Relaxed crystal structures

Ca11Al14O32 (C2), relaxed in r2SCAN:
{"group": "C2", "cell": {"a": 16.972, "b": 11.986, "c": 11.945, "beta": 134.74}, "sites": [["Ca", "2a", 0, 0, 0], ["Ca", "2a", 0, 0.4742, 0], ["Ca", "2b", 0, 0.7275, 0.5], ["Ca", "4c", 0.1124, 0.8637, 0.8609], ["Ca", "4c", 0.1338, 0.3558, 0.3882], ["Ca", "4c", 0.2477, 0.1111, 0.6321], ["Ca", "4c", 0.2499, 0.6098, 0.8871], ["Al", "2a", 0, 0.7359, 0], ["Al", "2b", 0, 0.9886, 0.5], ["Al", "4c", 0.017, 0.5936, 0.2498], ["Al", "4c", 0.0176, 0.1269, 0.2868], ["Al", "4c", 0.1255, 0.3592, 0.8735], ["Al", "4c", 0.2263, 0.8772, 0.2124], ["Al", "4c", 0.2325, 0.8434, 0.7496], ["Al", "4c", 0.2492, 0.6098, 0.6251], ["O", "4c", 0.0325, 0.2602, 0.7382], ["O", "4c", 0.0434, 0.4652, 0.8492], ["O", "4c", 0.0556, 0.6449, 0.1548], ["O", "4c", 0.0622, 0.0582, 0.4525], ["O", "4c", 0.0644, 0.6787, 0.748], ["O", "4c", 0.0683, 0.0458, 0.8844], ["O", "4c", 0.0948, 0.8274, 0.034], ["O", "4c", 0.1008, 0.8968, 0.6555], ["O", "4c", 0.1475, 0.5534, 0.436], ["O", "4c", 0.1497, 0.1633, 0.3613], ["O", "4c", 0.1805, 0.4235, 0.2456], ["O", "4c", 0.1918, 0.0145, 0.2232], ["O", "4c", 0.1926, 0.7106, 0.6571], ["O", "4c", 0.2148, 0.4128, 0.8607], ["O", "4c", 0.2174, 0.3052, 0.0659], ["O", "4c", 0.2189, 0.2957, 0.6302]]}
